Relaxed crystal structures

Ni3Pd4 (I4/mmm), relaxed in r2SCAN:
{"group": "I4/mmm", "cell": {"a": 2.716, "c": 25.079}, "sites": [["Ni", "2a", 0, 0, 0], ["Ni", "4e", 0, 0, 0.1403], ["Pd", "4e", 0, 0, 0.4295], ["Pd", "4e", 0, 0, 0.291]]}
